Relaxed structures from a DFT study of interstitial H in amorphous In-Ga-Zn oxide (In:Ga:Zn = 5:1:3)

They can include metastable forms and reference structures, such as a clean host or a free molecule. Learned potentials proposed many of the starting structures, and made any amorphous part.

A periodic cell (Ga8HIn40O96Zn24, charge -1), relaxed in HSE06:
169
Lattice="13.0195 0 0 0 13.0195 0 0 0 13.0195" pbc="T T T"
O 10.794 10.522 0.101
O 5.425 0.504 0.225
In 1.212 1.11 0.17
O 4.298 4.858 0.285
O 0.532 8.503 0.283
O 9.477 2.341 0.504
O 11.099 7.287 0.511
O 6.958 7.924 0.523
O 12.119 0.582 0.564
In 12.801 6.126 0.629
In 8.973 7.312 0.553
In 2.647 8.75 0.598
In 3.779 12.338 0.675
In 11.573 2.748 0.75
In 7.852 3.739 0.771
In 5.209 6.772 0.923
Ga 6.231 9.568 0.914
In 2.311 4.053 0.967
O 2.637 10.712 1.037
O 0.602 2.788 1.309
O 5.945 3.026 1.306
In 11.81 9.139 1.377
Zn 8.991 0.667 1.475
Zn 9.327 10.805 1.527
O 7.334 10.871 1.717
O 4.78 8.824 1.756
O 2.108 0.24 1.9
O 9.635 8.958 2.036
Zn 5.618 1.203 2.14
Zn 12.04 12.791 2.335
O 3.119 2.771 2.412
Zn 1.623 11.391 2.533
O 10.083 12.399 2.535
O 11.063 3.654 2.556
O 8.881 6.276 2.647
O 2.32 8.083 2.62
O 12.729 10.945 2.559
O 5.655 5.859 2.676
H 2.648 6.342 2.653
O 7.537 0.66 2.765
O 8.003 3.884 2.825
In 4.683 4.068 2.809
O 2.657 5.365 2.755
O 4.777 12.528 2.856
In 12.677 4.922 3.209
Ga 1.701 1.908 3.264
Ga 9.692 4.474 3.44
O 11.999 8.471 3.429
In 6.55 11.669 3.526
O 0.096 0.867 3.571
Zn 7.266 5.776 3.616
In 3.862 9.099 3.618
In 10.052 7.667 3.654
O 5.492 2.322 3.763
Zn 0.856 7.88 3.77
In 7.553 2.231 4.131
O 0.856 3.458 4.129
O 2.605 10.814 4.192
O 10.882 5.719 4.286
O 5.559 10.087 4.435
Zn 9.571 12.284 4.384
Zn 3.485 12.551 4.381
In 12.328 10.343 4.542
O 2.801 1.303 4.871
O 0.72 6.311 4.897
O 9.171 3.361 4.95
O 4.137 4.39 5.002
In 2.143 4.815 4.973
O 4.264 7.624 5.123
O 7.76 12.314 5.133
Ga 12.777 0.634 5.315
O 10.427 10.754 5.269
O 6.942 5.584 5.529
O 9.191 7.918 5.518
O 0.749 9.141 5.468
O 10.877 0.602 5.551
In 4.639 2.415 5.617
O 0.148 11.905 5.776
Zn 4.988 5.964 5.912
O 6.738 2.382 6.06
Zn 10.358 2.383 6.114
Zn 10.81 5.752 6.212
In 5.288 9.027 6.242
In 1.876 10.65 6.442
Zn 0.442 7.498 6.473
O 11.466 3.951 6.626
O 3.297 12.266 6.601
O 0.452 1.69 6.663
In 7.812 4.007 6.73
Zn 7.955 6.921 6.708
Ga 7.321 12.065 6.91
O 1.498 4.459 7.014
In 10.237 8.847 6.988
In 10.871 12.043 7.009
In 2.339 0.965 7.201
O 11.633 7.218 7.25
Ga 0.046 3.404 7.287
O 3.56 9.629 7.331
O 6.285 10.59 7.263
O 9.191 5.445 7.365
O 6.385 7.732 7.446
O 3.857 2.32 7.498
O 11.586 10.162 7.598
O 9.23 2.535 7.704
O 6.289 0.26 7.822
O 4.407 5.485 7.777
O 8.929 11.935 7.841
Zn 4.536 11.4 7.88
O 1.263 7.588 8.214
Zn 7.591 1.662 8.31
O 8.904 8.514 8.534
In 2.161 5.612 8.615
O 1.432 10.694 8.623
O 11.993 12.752 8.564
O 6.809 3.522 8.652
In 10.343 4.086 8.703
Zn 7.03 9.337 8.715
In 4.702 3.645 8.923
O 12.257 3.124 8.956
O 1.748 0.687 9.24
In 5.41 6.805 9.213
In 2.82 8.852 9.194
In 12.345 7.153 9.301
In 12.408 10.826 9.335
O 5.147 8.863 9.619
Zn 5.666 0.318 9.71
Ga 8.638 11.857 9.727
In 12.523 1.255 9.789
O 0.389 5.515 9.796
O 7.458 6.375 9.759
O 3.286 6.887 9.847
O 4.369 11.825 9.782
O 10.5 6.088 9.896
Ga 9.018 7.284 9.915
O 7.846 0.541 10.044
O 2.805 4.01 9.954
O 7.281 10.721 10.087
In 2.236 11.779 10.346
O 4.774 1.929 10.384
O 12.12 8.923 10.397
O 10.238 11.235 10.429
O 9.342 3.628 10.492
In 7.35 4.479 10.54
In 2.637 1.985 10.64
O 5.289 5.041 10.556
Zn 5.438 10.371 10.783
O 10.871 1.063 11.075
O 2.357 9.746 11.051
Zn 0.304 4.186 11.165
O 0.043 11.55 11.221
O 0.592 2.197 11.342
Zn 10.356 9.515 11.375
In 8.923 1.671 11.472
In 3.394 5.636 11.538
O 9.16 8.102 11.546
Zn 10.2 5.051 11.654
Zn 0.513 9.568 11.681
O 7.146 2.894 11.913
O 2.576 13.009 11.989
In 11.177 12.318 12.097
In 5.101 2.563 12.479
O 11.798 4.439 12.498
O 1.458 5.305 12.514
O 3.019 2.534 12.628
O 3.794 7.437 12.606
O 8.539 5.372 12.693
O 5.577 10.783 12.674
O 8.7 12.811 12.749
Zn 6.901 12.223 12.931

A periodic cell (Ga8In40O96Zn24), relaxed in r2SCAN:
168
Lattice="13.0195 0 0 0 13.0195 0 0 0 13.0195" pbc="T T T"
In 12.852 6.295 0.124
O 10.82 10.457 0.079
O 5.544 0.479 0.163
In 1.229 1.067 0.189
O 0.537 8.432 0.174
In 2.698 8.868 0.447
O 9.498 2.304 0.478
In 8.963 7.285 0.549
O 12.143 0.533 0.576
O 11.102 7.21 0.588
O 6.963 7.932 0.611
In 11.585 2.73 0.668
In 7.874 3.711 0.717
In 3.896 12.298 0.662
O 3.972 5.122 0.756
Ga 6.276 9.605 0.905
O 2.507 10.844 0.911
In 2.059 4.182 0.989
In 5.108 6.94 1.127
O 5.892 3.081 1.157
O 0.573 2.709 1.388
In 11.856 9.108 1.382
Zn 9.039 0.633 1.452
Zn 9.367 10.761 1.509
O 7.391 10.901 1.676
O 4.764 9.012 1.761
O 2.241 0.407 1.947
Zn 5.716 1.188 2.043
O 0.612 5.675 1.988
O 9.672 8.928 2.037
Zn 12.018 12.717 2.334
O 11.014 3.708 2.448
O 2.34 8.209 2.46
O 12.752 10.881 2.507
Zn 1.624 11.479 2.505
O 10.088 12.35 2.518
O 7.555 0.652 2.702
In 4.735 4.088 2.657
O 8.875 6.245 2.653
O 2.752 3.436 2.833
O 7.934 3.866 2.777
O 5.625 5.937 2.817
O 4.806 12.529 2.771
Ga 1.66 1.878 3.249
Zn 0.919 7.324 3.26
Ga 9.623 4.482 3.378
O 12.127 8.301 3.377
In 12.569 4.66 3.48
In 6.57 11.657 3.5
O 0.141 0.703 3.553
O 5.455 2.317 3.625
In 10.113 7.635 3.64
In 3.753 9.148 3.644
Zn 7.27 5.823 3.677
In 7.56 2.203 4.09
O 2.553 10.901 4.148
O 10.867 5.66 4.299
Zn 3.511 12.564 4.343
O 0.653 3.188 4.399
O 5.477 10.166 4.449
Zn 9.642 12.166 4.379
In 12.499 10.18 4.494
O 2.827 1.319 4.818
O 0.837 6.117 4.801
O 9.184 3.344 4.902
O 4.169 4.427 4.974
In 2.143 4.493 5.048
O 4.256 7.641 5.101
O 7.824 12.281 5.092
O 10.53 10.604 5.208
Ga 12.805 0.593 5.31
O 10.889 0.555 5.504
In 4.653 2.412 5.533
O 9.169 7.848 5.476
O 0.899 9.106 5.509
O 6.936 5.585 5.565
O 0.112 11.849 5.813
Zn 4.966 5.987 5.903
O 6.727 2.362 5.992
Zn 10.348 2.325 6.074
Zn 10.791 5.718 6.224
In 5.303 9.026 6.222
Zn 0.572 7.413 6.315
In 1.879 10.641 6.51
O 11.471 3.895 6.631
O 3.319 12.259 6.592
O 0.442 1.585 6.732
In 7.803 3.986 6.714
Zn 7.968 6.916 6.76
In 10.264 8.842 6.88
Ga 7.382 12.032 6.874
In 10.988 11.956 6.941
O 1.53 4.338 7.068
O 11.703 7.201 7.103
In 2.373 0.951 7.234
Ga 0.046 3.322 7.307
O 6.33 10.572 7.256
O 3.894 2.315 7.438
O 9.197 5.42 7.371
O 3.601 9.638 7.356
O 6.376 7.721 7.458
O 11.638 10.075 7.623
O 9.228 2.505 7.667
O 6.339 0.235 7.78
O 4.425 5.471 7.797
O 9.001 11.855 7.785
Zn 4.575 11.39 7.861
O 1.323 7.559 8.132
Zn 7.617 1.63 8.298
O 8.921 8.451 8.456
In 2.185 5.598 8.621
O 11.992 12.71 8.563
O 6.816 3.493 8.652
In 10.371 4.058 8.68
Zn 7.053 9.304 8.688
O 1.464 10.656 8.701
In 4.704 3.609 8.909
O 12.298 3.09 9.01
In 5.408 6.791 9.238
In 12.362 7.19 9.156
In 2.852 8.836 9.214
O 1.768 0.67 9.276
In 12.4 10.806 9.361
O 5.152 8.856 9.626
Zn 5.726 0.253 9.671
O 0.344 5.514 9.694
Ga 8.691 11.794 9.666
In 12.584 1.182 9.793
O 7.444 6.354 9.751
O 4.408 11.798 9.776
O 2.815 3.967 9.926
O 10.519 6.085 9.855
O 3.303 6.856 9.894
Ga 9.026 7.261 9.876
O 7.879 0.475 10.009
O 7.337 10.66 10.082
O 4.78 1.851 10.317
O 12.135 8.883 10.403
O 10.282 11.191 10.415
In 2.283 11.776 10.388
O 9.376 3.601 10.467
In 7.379 4.455 10.543
In 2.645 1.998 10.696
O 5.288 4.933 10.711
Zn 5.478 10.349 10.769
Zn 0.274 4.106 10.967
O 10.936 1.063 11.094
O 2.404 9.724 11.137
O 0.085 11.569 11.24
In 8.972 1.632 11.418
O 0.603 2.17 11.393
Zn 10.361 9.47 11.361
O 9.167 8.056 11.531
Zn 10.217 5.047 11.602
In 3.473 5.647 11.643
Zn 0.509 9.602 11.65
O 7.206 2.809 11.865
O 2.673 0.055 11.998
In 11.165 12.291 12.115
In 5.156 2.433 12.343
O 1.462 5.279 12.282
O 11.841 4.43 12.403
O 3.94 7.53 12.539
O 8.552 5.35 12.638
O 5.599 10.81 12.65
O 3.08 2.664 12.704
O 8.81 12.759 12.714
Zn 7.009 12.182 12.849
